Relaxed structures: Pnma YCrO3(001) on P-4m2 Ga2AsP(100) [zincblende (110)]

1 cell of YCrO3(001) on 2 of Ga2AsP(100), with [100] along [001]; the film is strained by +4.0% and +0.6% in the plane and −2.0% along its normal. The learned potential PET-MAD placed the film on the substrate, for up to three pairs of terminations. DFT then relaxed up to 6 Å on each side of the interface, with the rest of the substrate held and the rest of the film rigid, and the same atoms of each slab alone.

The strained slab of Pnma YCrO3(001) alone (14 Cr, 42 O and 14 Y atoms), relaxed in r2SCAN+rVV10:
70
Lattice="0 5.5611 0 -7.8245 0 0 0 0 30.24" pbc="T T F"
O -3.732 5.559 6.634
O -0.188 5.557 6.634
O -5.872 1.628 7.152
Y -1.96 4.469 7.355
Cr -7.797 1.677 7.501
Cr -3.949 1.679 7.503
Y -5.873 4.975 7.458
O -1.959 2.105 7.748
O -7.404 3.495 8.412
O -4.338 3.495 8.412
O -7.484 0.799 9.13
O -4.261 0.8 9.132
O -1.96 4.857 9.478
Y -5.874 2.271 9.833
Cr -3.911 4.627 10.004
Cr -0.008 4.626 10.003
Y -1.96 1.509 10.089
O -5.871 4.454 10.506
O -3.457 2.979 10.987
O -0.461 2.977 10.984
O -3.468 0.181 11.583
O -0.45 0.181 11.582
O -5.873 1.662 12.022
Y -1.957 4.251 12.439
Cr -3.917 1.856 12.557
Cr -0.005 1.855 12.558
Y -5.876 5.022 12.677
O -1.959 2.048 13.093
O -7.404 3.546 13.539
O -4.368 3.541 13.544
O -7.403 0.765 14.136
O -4.366 0.762 14.133
O -1.96 4.826 14.582
Y -5.874 2.242 15
Cr -3.917 4.638 15.119
Cr -0.005 4.635 15.118
Y -1.958 1.47 15.235
O -5.873 4.444 15.654
O -3.468 2.95 16.103
O -0.43 2.947 16.1
O -3.467 0.17 16.693
O -0.431 0.167 16.695
O -5.873 1.662 17.142
Y -1.957 4.251 17.559
Cr -3.917 1.856 17.678
Cr -0.005 1.855 17.678
Y -5.876 5.022 17.797
O -1.959 2.048 18.213
O -7.404 3.546 18.66
O -4.368 3.541 18.664
O -7.365 0.742 19.25
O -4.383 0.742 19.248
O -1.967 4.86 19.726
Y -5.875 2.222 20.129
Cr -3.913 4.654 20.253
Cr -0.017 4.655 20.252
Y -1.966 1.473 20.429
O -5.876 4.402 20.797
O -3.547 2.943 21.107
O -0.385 2.947 21.107
O -3.52 0.206 21.882
O -0.414 0.207 21.876
O -5.878 1.521 22.525
Cr -3.903 1.999 22.743
Cr -0.022 2 22.74
Y -1.961 4.243 22.831
Y -5.874 4.75 22.932
O -1.964 2.005 23.127
O -7.636 3.645 23.651
O -4.114 3.643 23.654

The interface (12 As, 14 Cr, 24 Ga, 42 O, 12 P and 14 Y atoms), relaxed in r2SCAN+rVV10:
118
Lattice="0 5.5611 0 -7.8245 0 0 0 0 53.76" pbc="T T F"
P -5.868 2.947 6.596
P -1.956 2.947 6.596
Ga -3.914 1.808 7.138
Ga -0.001 1.808 7.138
Ga -5.863 4.116 8.664
Ga -1.951 4.116 8.664
As -7.82 5.553 8.708
As -3.908 5.553 8.708
Ga -7.823 1.444 10.678
Ga -3.91 1.444 10.678
P -5.867 2.796 10.665
P -1.955 2.796 10.665
As -3.912 0 12.626
As 0 0 12.626
Ga -5.868 4.122 12.626
Ga -1.956 4.122 12.626
Ga -3.912 1.439 14.582
Ga 0 1.439 14.582
P -5.868 2.781 14.582
P -1.956 2.781 14.582
As -3.912 0 16.538
As 0 0 16.538
Ga -5.868 4.122 16.538
Ga -1.956 4.122 16.538
Ga -3.912 1.439 18.494
Ga 0 1.439 18.494
P -5.868 2.781 18.494
P -1.956 2.781 18.494
As -3.912 0 20.45
As 0 0 20.45
Ga -5.868 4.122 20.45
Ga -1.956 4.122 20.45
Ga -3.912 1.439 22.406
Ga 0 1.439 22.406
P -5.868 2.781 22.406
P -1.956 2.781 22.406
Ga -5.865 4.11 24.369
Ga -1.961 4.11 24.369
As -0.001 5.546 24.367
As -3.913 5.551 24.369
Ga -0.002 1.39 26.35
P -5.86 2.725 26.307
P -1.968 2.724 26.308
Ga -3.914 1.344 26.388
Ga -5.914 4.103 28.2
Ga -1.913 4.103 28.201
As -3.913 0.037 28.447
As -0.001 0.058 28.378
O -6.051 3.049 29.859
O -1.771 3.049 29.859
Y -3.91 2.166 30.697
Y -7.823 1.771 30.792
O -3.91 4.354 30.997
Cr -5.862 4.659 31.016
Cr -1.958 4.659 31.018
O -7.823 4.975 31.374
O -5.51 0.908 31.746
O -2.311 0.909 31.747
O -5.703 3.695 32.626
O -2.118 3.696 32.628
O -7.822 2.076 32.968
Y -3.912 5.048 33.303
Cr -5.881 1.914 33.455
Cr -1.939 1.914 33.457
Y -7.822 4.311 33.584
O -3.91 1.716 33.911
O -6.283 0.243 34.431
O -1.534 0.245 34.435
O -6.289 2.972 35.069
O -1.53 2.972 35.072
O -3.911 4.472 35.472
Y -7.819 1.499 35.889
Cr -5.867 4.665 36.008
Cr -1.954 4.666 36.008
Y -3.913 2.271 36.127
O -7.822 4.858 36.543
O -5.441 0.794 36.989
O -2.406 0.789 36.994
O -5.441 3.574 37.586
O -2.403 3.571 37.583
O -7.822 2.075 38.033
Y -3.912 5.052 38.45
Cr -5.867 1.884 38.568
Cr -1.955 1.886 38.569
Y -7.82 4.28 38.685
O -3.91 1.692 39.104
O -6.292 0.196 39.551
O -1.506 0.198 39.553
O -6.293 2.977 40.145
O -1.504 2.98 40.143
O -3.911 4.472 40.592
Y -7.819 1.499 41.009
Cr -5.867 4.665 41.129
Cr -1.954 4.666 41.128
Y -3.913 2.271 41.247
O -7.822 4.858 41.664
O -5.441 0.794 42.11
O -2.406 0.789 42.114
O -5.403 3.552 42.7
O -2.421 3.551 42.698
O -0.004 2.108 43.176
Y -3.913 5.032 43.58
Cr -5.879 1.903 43.702
Cr -1.95 1.903 43.703
Y -0.003 4.282 43.879
O -3.914 1.651 44.247
O -6.247 0.195 44.557
O -1.585 0.191 44.557
O -6.276 3.016 45.326
O -1.557 3.015 45.332
O -3.916 4.331 45.976
Cr -5.884 4.81 46.19
Cr -1.941 4.809 46.193
Y -7.823 1.491 46.282
Y -3.912 1.998 46.382
O -0.002 4.814 46.577
O -5.673 0.894 47.101
O -2.151 0.891 47.104
